Relaxed surfaces of Nd4CdS5F4 (P4/nmm)

Miller indices refer to the conventional cell with roughly a = 3.9 Å, c = 33.2 Å. A slab's termination, or an adsorbate's site, needn't be the most stable one. Unless it was free, the lattice is the bulk crystal's, which may come from another functional.

A (001) slab (4 Cd, 16 F, 16 Nd and 20 S atoms), relaxed in r2SCAN with the first 38 atoms held:
56
Lattice="3.9366 0 0 0 7.8732 0 0 0 46.3928" pbc="T T F"
S 2.952 0.984 12.591
S 2.952 4.921 12.591
S 0.984 2.952 14.655
S 0.984 6.889 14.655
Nd 2.952 0.984 15.514
Nd 2.952 4.921 15.514
F 0.984 0.984 17.099
F 2.952 2.952 17.099
F 0.984 4.921 17.099
F 2.952 6.889 17.099
Nd 0.984 2.952 18.684
Nd 0.984 6.889 18.684
S 2.952 0.984 19.543
S 2.952 4.921 19.543
S 0.984 2.952 21.606
S 0.984 6.889 21.606
Nd 2.952 0.984 22.465
Nd 2.952 4.921 22.465
F 0.984 0.984 24.05
F 2.952 2.952 24.05
F 0.984 4.921 24.05
F 2.952 6.889 24.05
Nd 0.984 2.952 25.636
Nd 0.984 6.889 25.636
S 2.952 0.984 26.495
S 2.952 4.921 26.495
S 0.984 2.952 28.558
S 0.984 6.889 28.558
Nd 2.952 0.984 29.417
Nd 2.952 4.921 29.417
F 0.984 0.984 31
F 2.952 2.952 31
F 0.984 4.921 31
F 2.952 6.889 31
Nd 0.984 2.952 32.598
Nd 0.984 6.889 32.598
S 2.952 0.984 33.389
S 2.952 4.921 33.389
S 0.984 2.953 7.626
S 0.984 6.889 7.626
Nd 2.953 0.984 8.57
Nd 2.952 4.921 8.57
F 0.984 0.984 10.153
F 2.952 2.953 10.153
F 0.984 4.921 10.153
F 2.952 6.889 10.153
Nd 0.984 2.952 11.732
Nd 0.984 6.889 11.732
S 1.03 2.961 35.738
S 0.938 6.898 35.738
Cd 3.007 1.087 36.003
Cd 2.898 5.024 36.003
Cd 0.623 3.235 38.353
Cd 1.345 7.172 38.353
S 3.403 0.958 38.668
S 2.502 4.894 38.668

A (112) slab (8 Cd, 32 F, 32 Nd and 40 S atoms), relaxed in r2SCAN with the first 40 atoms held:
112
Lattice="5.5672 0 0 0 33.7197 0 0 0 26.5016" pbc="T T F"
S 2.784 25.813 11.475
Nd 0 26.66 11.616
F 1.392 1.59 11.653
F 4.175 1.59 11.653
Nd 0 10.25 11.692
S 2.784 11.03 11.822
F 1.392 21.139 12.103
F 4.175 21.139 12.103
Nd 2.784 29.787 12.14
S 0 13.382 12.216
Cd 2.784 13.605 12.253
S 0 30.634 12.282
S 2.784 32.669 12.622
Cd 0 15.978 12.651
S 2.784 16.202 12.688
F 1.392 8.444 12.801
F 4.175 8.444 12.801
Nd 0 33.516 12.764
S 0 18.553 13.082
Nd 2.784 19.333 13.212
Nd 2.784 2.924 13.288
F 1.392 27.994 13.251
F 4.175 27.994 13.251
S 0 3.771 13.429
Nd 0 22.471 13.738
S 2.784 5.806 13.77
Nd 0 6.653 13.912
S 2.784 23.318 13.879
S 0 25.353 14.22
F 1.392 1.13 14.399
F 4.175 1.13 14.399
Nd 2.784 9.791 14.437
Nd 2.784 26.2 14.362
S 0 10.571 14.568
F 1.392 20.68 14.849
F 4.175 20.68 14.849
Nd 0 29.328 14.885
S 2.784 12.922 14.961
Cd 0 13.146 14.999
S 2.784 30.175 15.027
S 5.557 4.679 7.787
F 4.177 28.857 8.03
Nd 2.772 4.019 8.091
S 2.778 6.956 8.119
S 2.881 24.203 8.226
Nd 0.066 23.542 8.525
Nd 5.562 7.388 8.61
S 0.153 26.316 8.711
S 0.001 11.358 8.791
F 1.504 2.148 8.938
F 4.023 2.16 8.934
Nd 2.955 27.067 8.944
Nd 2.784 11.062 9.151
S 2.785 13.829 9.379
F 1.304 21.673 9.414
F 4.354 21.658 9.424
Nd 5.41 30.318 9.486
S 2.646 31.113 9.464
Cd 0 13.985 9.664
S 5.494 33.154 9.835
S 0.004 16.555 9.857
Nd 2.746 0.214 10.034
F 1.375 8.924 10.063
F 4.186 8.926 10.06
Cd 2.783 16.481 10.124
S 2.793 19.026 10.306
F 1.409 28.47 10.443
Nd 5.553 3.239 10.492
Nd 0.013 19.811 10.485
F 4.179 28.441 10.605
S 2.774 4.338 10.727
Nd 2.814 22.839 10.93
S 5.562 6.216 11.003
Nd 2.781 7.176 11.23
S 0.018 23.831 11.205
S 0.006 15.77 15.328
S 5.549 32.161 15.291
F 1.395 7.98 15.463
F 4.171 7.981 15.463
Cd 2.784 15.453 15.489
Nd 2.752 33.202 15.614
S 2.796 18.026 15.705
F 1.388 27.537 15.89
Nd 5.555 2.517 16.028
Nd 0.015 19.027 16.045
F 4.16 27.505 16.045
S 2.777 3.296 16.165
S 5.564 5.298 16.43
Nd 2.821 22.015 16.491
S 0.072 22.836 16.639
Nd 2.782 6.223 16.721
S 2.918 24.863 17.018
Nd 0.16 25.674 17.024
F 1.22 0.59 17.117
F 4.254 0.576 17.13
Nd 5.566 9.042 17.232
S 2.784 10.146 17.248
Cd 2.784 12.641 17.605
F 1.555 20.121 17.558
F 4.06 20.134 17.555
Nd 2.613 28.924 17.56
S 0.002 12.666 17.722
S 5.415 29.661 17.772
Cd 0.001 15.172 17.972
Nd 5.503 32.448 17.983
F 1.396 7.482 18.109
F 4.168 7.482 18.109
S 2.789 15.288 18.195
S 2.687 31.761 18.28
Nd 2.797 18.175 18.39
F 1.395 27.121 18.468
S 0.012 17.675 18.675

A (113) slab (8 Cd, 32 F, 32 Nd and 40 S atoms), relaxed in r2SCAN with the first 46 atoms held:
112
Lattice="5.5672 0 0 2.7836 34.2894 0 0 0 26.5511" pbc="T T F"
S 5.567 9.378 11.341
F 4.175 26.851 11.424
F 6.959 26.851 11.424
Nd 5.567 32.394 11.381
Nd 5.567 21.307 11.467
S 2.784 22.14 11.676
S 2.784 11.691 11.922
Cd 5.567 11.91 11.977
F 1.392 6.722 12.109
F 4.175 6.722 12.109
Nd 5.567 1.18 12.153
S 5.567 24.141 12.178
S 2.784 2.013 12.362
F 4.175 19.432 12.431
F 6.959 19.432 12.431
Nd 2.784 24.974 12.387
Cd 2.784 14.244 12.563
S 5.567 14.464 12.618
S 5.567 4.014 12.864
Nd 2.784 4.847 13.074
F 4.175 33.593 13.117
F 6.959 33.593 13.117
S 2.784 16.776 13.199
Nd 5.567 28.049 13.16
Nd 5.567 17.543 13.391
S 2.784 28.883 13.369
Nd 5.567 7.933 13.848
S 5.567 30.883 13.871
S 2.784 8.7 14.041
F 4.175 26.173 14.123
F 6.959 26.173 14.123
Nd 2.784 31.716 14.08
Nd 2.784 20.629 14.166
S 5.567 21.462 14.376
S 5.567 11.013 14.622
Cd 2.784 11.233 14.677
F 1.392 6.044 14.809
F 4.175 6.044 14.809
Nd 2.784 0.502 14.853
S 2.784 23.463 14.878
S 5.567 1.335 15.062
F 4.175 18.754 15.131
F 6.959 18.754 15.131
Nd 5.567 24.296 15.087
Cd 5.567 13.566 15.263
S 2.784 13.786 15.318
S 2.784 30.199 7.787
Nd 5.567 29.516 8.04
S 5.567 32.449 8.281
S 2.784 10.022 8.483
Nd 5.567 9.507 8.701
F 4.307 27.591 8.748
F 6.827 27.591 8.748
S 5.567 22.828 8.786
Nd 2.784 32.835 8.813
Nd 2.784 22.083 9.014
S 5.567 12.373 9.179
S 5.567 2.592 9.351
F 1.262 7.445 9.421
F 4.306 7.445 9.421
Cd 2.784 12.508 9.422
S 2.784 24.854 9.479
Nd 2.784 2.037 9.686
Nd 5.567 25.611 9.689
S 2.784 15.076 9.841
F 4.058 20.186 9.788
F 7.077 20.186 9.788
Cd 5.567 14.921 10.043
S 2.784 4.73 10.122
Nd 5.567 5.569 10.37
Nd 2.784 28.579 10.408
F 4.168 34.262 10.381
F 6.967 34.262 10.381
S 5.567 17.446 10.487
Nd 2.784 18.25 10.7
S 5.567 29.633 10.687
Nd 2.784 8.49 11.038
S 2.784 31.498 11.11
S 2.784 3.32 15.444
F 4.171 32.924 15.726
F 6.963 32.924 15.726
S 5.567 16.065 15.798
Nd 5.567 4.224 15.896
Nd 2.784 27.394 15.867
S 5.567 28.215 16.044
Nd 2.784 17.019 16.199
S 2.784 30.161 16.481
Nd 2.784 7.215 16.553
S 5.567 8.034 16.726
F 4.071 25.377 16.775
F 7.063 25.377 16.775
Nd 5.567 19.947 16.891
Nd 5.567 31.109 16.86
S 2.784 20.738 17.048
Cd 5.567 10.55 17.208
F 1.527 5.319 17.44
F 4.04 5.319 17.44
S 2.784 10.394 17.384
Nd 2.784 23.518 17.55
Nd 2.784 33.929 17.576
S 2.784 0.672 17.663
Cd 2.784 12.956 17.82
F 4.314 17.993 17.807
F 6.821 17.993 17.807
S 5.567 22.739 17.754
S 5.567 13.083 18.035
Nd 2.784 3.324 18.191
F 4.181 32.273 18.324
F 6.954 32.273 18.324
S 5.567 2.685 18.414
Nd 5.567 15.964 18.476
S 2.784 15.434 18.719

A (113) slab (8 Cd, 32 F, 32 Nd and 40 S atoms), relaxed in r2SCAN with the first 48 atoms held:
112
Lattice="5.5672 0 0 2.7836 34.2894 0 0 0 26.5942" pbc="T T F"
Nd 5.567 10.645 11.192
S 5.567 33.595 11.214
Nd 5.567 0.139 11.424
S 2.784 11.412 11.384
Nd 2.784 23.341 11.51
F 4.175 28.885 11.467
F 6.959 28.885 11.467
S 5.567 24.174 11.719
S 5.567 13.724 11.965
Cd 2.784 13.944 12.02
Nd 2.784 3.214 12.196
F 1.392 8.756 12.152
F 4.175 8.756 12.152
S 2.784 26.175 12.221
S 5.567 4.047 12.405
Nd 5.567 27.008 12.43
F 4.175 21.466 12.474
F 6.959 21.466 12.474
Cd 5.567 16.278 12.606
S 2.784 16.497 12.661
S 2.784 6.048 12.907
Nd 5.567 6.881 13.117
F 1.392 1.337 13.16
F 4.175 1.337 13.16
S 5.567 18.81 13.242
Nd 2.784 30.083 13.203
Nd 2.784 19.577 13.435
S 5.567 30.916 13.412
Nd 2.784 9.967 13.891
S 2.784 32.917 13.914
S 5.567 10.734 14.084
Nd 5.567 33.75 14.123
Nd 5.567 22.663 14.209
F 4.175 28.207 14.166
F 6.959 28.207 14.166
S 2.784 23.496 14.419
S 2.784 13.046 14.665
Cd 5.567 13.266 14.72
Nd 5.567 2.536 14.896
F 1.392 8.078 14.852
F 4.175 8.078 14.852
S 5.567 25.497 14.921
S 2.784 3.369 15.105
Nd 2.784 26.33 15.13
F 4.175 20.788 15.174
F 6.959 20.788 15.174
Cd 2.784 15.6 15.306
S 5.567 15.82 15.361
S 5.567 32.244 7.856
F 1.385 2.66 7.953
F 4.182 2.66 7.953
Nd 2.784 31.61 8.083
S 5.567 12.113 8.575
S 2.784 34.259 8.611
Nd 2.784 1.008 8.701
Nd 2.784 11.45 8.734
F 4.048 29.607 8.825
F 7.086 29.607 8.825
S 2.784 24.859 8.864
Nd 5.567 24.128 9.046
S 2.784 14.434 9.274
Nd 5.567 3.83 9.418
Cd 5.567 14.566 9.431
F 1.506 9.562 9.479
F 4.061 9.562 9.479
S 5.567 26.868 9.555
Nd 2.784 27.722 9.72
S 2.784 4.777 9.793
F 4.295 22.212 9.84
F 6.839 22.212 9.84
S 5.567 17.133 9.916
Cd 2.784 16.947 10.065
S 5.567 6.725 10.232
Nd 2.784 7.549 10.402
Nd 5.567 30.71 10.378
F 1.395 2.006 10.548
F 4.172 2.006 10.548
S 2.784 19.471 10.553
Nd 5.567 20.287 10.726
S 2.784 31.606 10.827
S 5.567 5.288 15.582
S 2.784 18.095 15.85
F 1.396 0.655 15.898
F 4.172 0.655 15.898
Nd 2.784 6.338 15.852
Nd 5.567 29.358 15.891
Nd 5.567 19.031 16.22
S 2.784 30.205 16.152
Nd 5.567 9.328 16.591
Nd 2.784 32.89 16.594
S 2.784 10.048 16.799
F 4.291 27.466 16.809
F 6.844 27.466 16.809
Nd 2.784 21.967 16.92
S 5.567 32.332 16.931
S 5.567 22.776 17.115
Cd 2.784 12.589 17.237
Nd 2.784 2.087 17.442
S 5.567 12.387 17.446
F 1.254 7.335 17.508
F 4.313 7.335 17.508
Nd 5.567 25.53 17.581
Cd 5.567 14.99 17.849
F 4.039 20.031 17.841
F 7.095 20.031 17.841
S 2.784 24.81 17.8
S 5.567 2.481 17.987
S 2.784 15.105 18.097
Nd 5.567 5.416 18.227
S 2.784 4.725 18.451
Nd 2.784 18.002 18.515
S 5.567 17.469 18.769

A (113) slab (8 Cd, 32 F, 32 Nd and 40 S atoms), relaxed in r2SCAN:
112
Lattice="5.5672 0 0 2.7836 34.2894 0 0 0 25.8623" pbc="T T F"
S 2.784 0.95 7.408
S 2.784 11.322 7.913
S 5.567 24.156 7.996
F 4.19 28.89 8.058
F 6.944 28.89 8.058
Nd 5.567 0.845 8.197
Nd 5.567 10.822 8.184
Nd 2.784 23.508 8.231
S 5.567 13.697 8.548
S 5.567 3.757 8.717
S 2.784 26.201 8.684
Cd 2.784 13.78 8.806
Nd 5.567 27.176 8.788
F 1.254 8.8 8.866
F 4.313 8.8 8.866
F 4.048 21.522 8.991
F 7.087 21.522 8.991
Nd 2.784 3.285 9.14
S 2.784 16.356 9.138
Cd 5.567 16.239 9.346
S 2.784 6.062 9.533
Nd 2.784 29.987 9.498
S 5.567 18.787 9.671
Nd 5.567 6.909 9.775
Nd 2.784 19.655 9.894
S 2.784 32.983 9.942
S 5.567 31.015 9.97
F 1.389 1.408 10.079
F 4.178 1.408 10.079
Nd 2.784 9.82 10.486
Nd 5.567 22.632 10.555
F 4.187 28.252 10.64
F 6.947 28.252 10.64
Nd 5.567 33.671 10.788
S 5.567 10.743 10.864
S 2.784 23.547 10.951
S 2.784 12.99 11.341
Cd 5.567 13.294 11.29
S 5.567 25.521 11.29
F 1.365 8.04 11.505
F 4.202 8.04 11.505
Nd 2.784 26.408 11.49
F 4.174 20.817 11.628
F 6.96 20.817 11.628
Nd 5.567 2.515 11.768
Cd 2.784 15.65 11.771
S 2.784 3.373 11.905
S 5.567 15.811 11.945
S 5.567 5.373 12.226
Nd 5.567 29.516 12.3
S 2.784 18.205 12.412
Nd 2.784 6.194 12.468
Nd 5.567 18.911 12.519
F 1.365 0.562 12.552
F 4.203 0.562 12.552
S 2.784 30.271 12.568
Nd 5.567 9.277 13.343
F 4.203 27.626 13.311
F 6.932 27.626 13.311
S 5.567 32.206 13.295
Nd 2.784 21.994 13.394
S 2.784 9.983 13.45
S 5.567 22.816 13.637
Nd 2.784 32.962 13.562
S 5.567 12.377 13.917
S 2.784 24.815 13.957
Cd 2.784 12.538 14.091
Nd 5.567 25.673 14.095
F 1.393 7.372 14.234
F 4.175 7.372 14.234
Nd 2.784 1.78 14.372
F 4.202 20.148 14.357
F 6.932 20.148 14.357
S 2.784 15.198 14.521
S 5.567 2.667 14.572
Cd 5.567 14.894 14.572
S 2.784 4.641 14.911
S 5.567 17.445 14.998
Nd 2.784 28.806 15.075
F 4.163 34.225 15.222
F 6.971 34.225 15.222
Nd 5.567 5.557 15.308
Nd 2.784 18.368 15.376
F 4.178 26.78 15.783
F 6.956 26.78 15.783
S 5.567 29.495 15.92
S 2.784 31.463 15.892
Nd 2.784 8.533 15.969
Nd 5.567 21.279 16.087
S 5.567 9.401 16.191
S 2.784 22.126 16.329
Nd 5.567 32.49 16.364
Cd 5.567 11.949 16.516
S 2.784 11.832 16.724
Nd 2.784 24.903 16.722
F 1.52 6.666 16.872
F 4.048 6.666 16.872
F 4.313 19.388 16.996
F 6.821 19.388 16.996
Nd 5.567 1.013 17.074
Cd 2.784 14.408 17.056
S 5.567 24.431 17.145
S 2.784 1.987 17.178
S 5.567 14.491 17.315
Nd 2.784 4.68 17.631
Nd 5.567 17.366 17.679
Nd 5.567 27.343 17.666
F 4.16 33.587 17.804
F 6.974 33.587 17.804
S 5.567 4.032 17.866
S 2.784 16.866 17.949
S 2.784 27.238 18.454

A (112) slab (8 Cd, 32 F, 32 Nd and 40 S atoms), relaxed in r2SCAN with the first 50 atoms held:
112
Lattice="5.5672 0 0 0 33.7197 0 0 0 27.6493" pbc="T T F"
Nd 0 26.66 11.616
F 1.392 1.59 11.653
F 4.175 1.59 11.653
Nd 0 10.25 11.692
S 2.784 11.03 11.822
F 1.392 21.139 12.103
F 4.175 21.139 12.103
Nd 2.784 29.787 12.14
S 0 13.382 12.216
Cd 2.784 13.605 12.253
S 0 30.634 12.282
S 2.784 32.669 12.622
Cd 0 15.978 12.651
S 2.784 16.202 12.688
F 1.392 8.444 12.801
F 4.175 8.444 12.801
Nd 0 33.516 12.764
S 0 18.553 13.082
Nd 2.784 19.333 13.212
Nd 2.784 2.924 13.288
F 1.392 27.994 13.251
F 4.175 27.994 13.251
S 0 3.771 13.429
Nd 0 22.471 13.738
S 2.784 5.806 13.77
Nd 0 6.653 13.912
S 2.784 23.318 13.879
S 0 25.353 14.22
F 1.392 1.13 14.399
F 4.175 1.13 14.399
Nd 2.784 9.791 14.437
Nd 2.784 26.2 14.362
S 0 10.571 14.568
F 1.392 20.68 14.849
F 4.175 20.68 14.849
Nd 0 29.328 14.885
S 2.784 12.922 14.961
Cd 0 13.146 14.999
S 2.784 30.175 15.027
Cd 2.784 15.519 15.396
S 0 15.742 15.433
S 0 32.209 15.368
F 1.392 7.985 15.546
F 4.175 7.985 15.546
Nd 2.784 33.056 15.509
S 2.784 18.094 15.827
Nd 0 2.464 16.033
Nd 0 18.874 15.958
F 1.392 27.534 15.996
F 4.175 27.534 15.996
F 1.399 28.857 7.952
F 4.168 28.857 7.952
S 2.784 24.195 8.228
Nd 0 23.557 8.516
S 0 26.256 8.815
Nd 2.784 27.206 8.838
S 0 11.465 8.959
Nd 2.784 10.875 9.184
Nd 0 30.079 9.284
F 1.259 21.647 9.419
F 4.308 21.647 9.419
S 2.784 13.844 9.459
Cd 0 14.001 9.634
S 2.784 31.109 9.574
S 0 33.444 9.637
S 0 16.587 9.897
Nd 2.784 0.017 10.128
F 1.516 8.982 10.091
F 4.051 8.982 10.091
Cd 2.784 16.438 10.069
S 2.784 18.992 10.349
S 2.784 4.126 10.434
Nd 0 19.835 10.462
F 1.396 28.451 10.577
F 4.171 28.451 10.577
Nd 0 3.503 10.743
Nd 2.784 22.863 10.898
S 0 6.266 10.997
Nd 2.784 7.148 11.158
S 0 23.804 11.235
S 2.784 25.786 11.491
S 2.784 3.337 16.158
S 0 5.319 16.415
Nd 2.784 21.976 16.491
S 0 22.858 16.652
Nd 2.784 6.261 16.752
Nd 0 25.621 16.906
F 1.396 0.673 17.073
F 4.171 0.673 17.073
Nd 0 9.289 17.188
S 2.784 24.998 17.215
S 2.784 10.132 17.3
Nd 2.784 29.107 17.522
Cd 2.784 12.686 17.581
F 1.516 20.142 17.559
F 4.051 20.142 17.559
S 0 12.537 17.752
Cd 0 15.122 18.015
S 0 29.399 18.012
S 2.784 31.735 18.075
F 1.259 7.477 18.231
F 4.308 7.477 18.231
S 2.784 15.28 18.191
Nd 0 32.765 18.365
Nd 2.784 18.248 18.465
S 0 17.659 18.69
Nd 2.784 1.918 18.811
S 0 2.868 18.834
Nd 0 5.567 19.133
S 2.784 4.929 19.421
F 1.399 0.267 19.698
F 4.168 0.267 19.698

A (101) slab (6 Cd, 24 F, 24 Nd and 30 S atoms), relaxed in r2SCAN with the first 30 atoms held:
84
Lattice="3.9366 0 0 0 33.4891 0 0 0 27.1702" pbc="T T F"
S 2.952 7.118 11.592
S 0.984 24.52 11.669
F 0.984 9.544 11.879
Nd 0.984 27.422 12.013
Nd 2.952 11.131 12.066
F 2.952 28.996 12.199
S 2.952 14.284 12.44
S 0.984 31.424 12.487
Cd 2.952 16.898 12.749
Nd 0.984 0.836 12.83
F 2.952 2.41 13.016
S 2.952 19.491 13.056
S 0.984 4.838 13.304
F 0.984 21.863 13.337
Nd 2.952 23.436 13.523
Nd 0.984 7.74 13.647
F 2.952 9.312 13.833
S 2.952 26.338 13.867
S 0.984 11.685 14.114
F 0.984 28.765 14.154
Nd 2.952 30.339 14.34
Cd 0.984 14.277 14.421
S 0.984 16.892 14.73
S 2.952 33.241 14.684
F 0.984 2.179 14.971
Nd 0.984 20.045 15.104
Nd 2.952 3.753 15.157
F 2.952 21.632 15.292
S 2.952 6.655 15.501
S 0.984 24.057 15.579
F 0.984 12.267 6.832
F 2.952 28.235 7.152
S 0.984 24.874 7.661
F 2.952 1.521 7.911
Nd 2.952 12.565 7.994
Nd 0.984 27.481 8.069
S 0.984 31.648 8.496
S 2.952 15.074 8.597
F 2.952 8.535 8.728
Nd 0.984 0.798 8.86
S 2.952 19.961 9.065
S 0.984 5.042 9.287
Cd 2.952 17.577 9.258
F 0.984 22.443 9.517
Nd 2.952 23.931 9.497
Nd 0.984 7.648 9.664
S 0.984 11.841 9.96
S 2.952 26.808 10.018
F 0.984 29.176 10.178
Nd 2.952 30.795 10.385
Cd 0.984 14.66 10.558
S 2.952 0.195 10.809
F 0.984 2.576 10.98
S 0.984 17.234 10.959
Nd 0.984 20.617 10.985
Nd 2.952 4.198 11.23
F 2.952 22.108 11.373
F 0.984 9.067 15.797
Nd 0.984 26.977 15.94
Nd 2.952 10.559 16.185
S 2.952 13.942 16.211
F 2.952 28.6 16.191
S 0.984 30.98 16.362
Cd 2.952 16.515 16.612
Nd 0.984 0.381 16.785
F 2.952 1.999 16.992
S 0.984 4.368 17.152
S 2.952 19.334 17.211
Nd 2.952 23.528 17.506
Nd 0.984 7.245 17.673
F 2.952 8.732 17.653
Cd 0.984 13.598 17.912
S 2.952 26.134 17.883
S 0.984 11.215 18.105
Nd 2.952 30.378 18.311
F 0.984 22.641 18.442
S 0.984 16.102 18.574
S 2.952 33.017 18.675
Nd 2.952 3.695 19.102
Nd 0.984 18.611 19.177
F 0.984 29.655 19.259
S 2.952 6.302 19.509
F 0.984 2.941 20.018
F 2.952 18.908 20.338

A (102) slab (6 Cd, 24 F, 24 Nd and 30 S atoms), relaxed in r2SCAN with the first 32 atoms held:
84
Lattice="3.9366 0 0 0 34.1762 0 0 0 27.9547" pbc="T T F"
F 2.952 1.342 11.905
Nd 2.952 10.113 11.959
Nd 0.984 19.528 12.165
F 0.984 28.3 12.219
S 0.984 3.72 12.468
F 2.952 21.084 12.533
Nd 2.952 29.843 12.584
S 2.952 13.203 12.69
Nd 0.984 6.564 13.141
S 0.984 23.46 13.096
Cd 2.952 15.765 13.297
S 2.952 32.686 13.257
F 2.952 8.105 13.506
F 0.984 0.888 13.82
Nd 0.984 26.304 13.769
S 2.952 18.305 13.898
S 0.984 10.43 14.056
F 2.952 27.847 14.134
Nd 2.952 2.431 14.186
F 0.984 20.63 14.449
Cd 0.984 12.97 14.658
S 0.984 30.225 14.697
Nd 2.952 22.171 14.813
S 2.952 5.275 14.859
S 0.984 15.532 15.264
F 0.984 7.651 15.421
Nd 0.984 33.068 15.371
S 2.952 25.015 15.487
F 2.952 0.435 15.736
Nd 2.952 9.206 15.79
Nd 0.984 18.622 15.996
F 0.984 27.393 16.05
F 0.984 11.836 6.893
F 0.984 30.895 7.505
Nd 2.952 12.011 8.079
F 2.952 8.044 8.382
S 0.984 4.484 8.497
Nd 2.952 31.206 8.673
S 2.952 14.446 8.944
F 2.952 27.945 9.13
Nd 0.984 6.999 9.174
S 0.984 24.269 9.159
S 2.952 33.703 9.367
Cd 2.952 16.824 9.895
Nd 0.984 26.791 9.878
S 0.984 11.127 9.971
F 0.984 1.887 10.126
S 2.952 19.189 10.133
Nd 2.952 3.33 10.282
S 0.984 30.798 10.684
F 0.984 21.586 10.785
Cd 0.984 13.787 10.857
Nd 2.952 23.029 10.897
S 2.952 6.242 11.031
Nd 0.984 34.047 11.407
F 0.984 8.647 11.533
S 0.984 16.282 11.585
S 2.952 25.934 11.678
S 0.984 2.801 16.277
S 2.952 12.453 16.37
F 2.952 20.088 16.422
Nd 2.952 28.864 16.548
S 0.984 22.493 16.923
Nd 0.984 5.705 17.058
Cd 2.952 14.948 17.098
F 2.952 7.149 17.169
S 2.952 32.113 17.27
Nd 0.984 25.405 17.673
S 0.984 9.546 17.822
F 2.952 26.848 17.829
S 2.952 17.608 17.984
Nd 2.952 1.944 18.076
Cd 0.984 11.911 18.06
S 0.984 29.208 18.587
F 0.984 0.79 18.825
S 2.952 4.466 18.796
Nd 2.952 21.736 18.78
S 0.984 14.289 19.011
Nd 0.984 31.705 19.282
S 2.952 24.251 19.458
F 0.984 20.69 19.573
Nd 0.984 16.724 19.876
F 2.952 32.016 20.449
F 2.952 16.899 21.062

A (103) slab (6 Cd, 24 F, 24 Nd and 30 S atoms), relaxed in r2SCAN with the first 38 atoms held:
84
Lattice="3.9366 0 0 0 35.2916 0 0 0 28.9455" pbc="T T F"
Nd 2.952 9.025 12.004
S 2.952 32.641 12.036
S 0.984 15.37 12.169
Nd 2.952 22.019 12.441
F 2.952 27.735 12.382
Nd 0.984 5.368 12.795
F 0.984 34.944 12.854
S 2.952 12.017 13.067
Nd 0.984 18.362 13.231
S 0.984 30.038 13.2
F 2.952 6.861 13.324
Nd 2.952 1.147 13.384
S 2.952 24.773 13.419
F 2.952 19.868 13.766
Cd 2.952 14.498 13.948
S 0.984 9.112 14.124
F 0.984 27.076 14.237
Nd 0.984 32.792 14.178
S 2.952 3.9 14.362
S 0.984 22.17 14.584
F 2.952 34.286 14.708
S 2.952 16.958 14.822
Nd 2.952 28.57 14.768
Cd 0.984 11.572 14.998
F 0.984 6.202 15.179
S 0.984 1.297 15.526
F 0.984 19.21 15.621
Nd 0.984 24.924 15.561
Nd 2.952 7.708 15.714
S 2.952 31.323 15.745
S 0.984 14.053 15.879
F 2.952 26.418 16.092
Nd 2.952 20.702 16.151
Nd 0.984 4.051 16.504
F 0.984 33.627 16.563
S 2.952 10.7 16.777
Nd 0.984 17.045 16.941
S 0.984 28.721 16.91
F 0.984 11.323 7.168
S 0.984 3.502 7.922
F 2.952 7.006 8.002
Nd 2.952 11.367 8.37
Nd 0.984 5.977 8.775
F 0.984 0.62 9.141
S 2.952 13.694 9.484
S 0.984 31.367 9.493
Nd 2.952 2.254 9.574
S 0.984 10.263 10.144
Nd 0.984 33.925 10.526
S 2.952 5.206 10.62
Cd 2.952 16.034 10.577
F 0.984 28.194 10.57
F 2.952 0.1 10.812
S 0.984 23.609 10.961
Nd 2.952 29.926 10.97
S 2.952 18.336 11.164
Cd 0.984 12.9 11.312
F 0.984 7.604 11.463
S 0.984 2.562 11.726
Nd 0.984 26.173 11.934
F 0.984 20.583 12.132
F 2.952 5.487 16.813
Nd 2.952 35.189 17.011
S 2.952 23.508 17.219
F 2.952 18.466 17.483
Cd 2.952 13.17 17.633
S 0.984 7.734 17.782
S 2.952 2.461 17.985
Nd 0.984 31.436 17.975
F 0.984 25.97 18.134
S 0.984 20.865 18.326
Cd 0.984 10.036 18.369
Nd 2.952 27.437 18.419
F 2.952 33.168 18.376
S 2.952 15.807 18.802
Nd 0.984 23.817 19.372
S 0.984 12.376 19.462
S 2.952 29.995 19.452
F 2.952 25.45 19.804
Nd 2.952 20.094 20.17
Nd 0.984 14.704 20.576
F 0.984 19.065 20.943
S 2.952 22.568 21.023
F 2.952 14.747 21.777
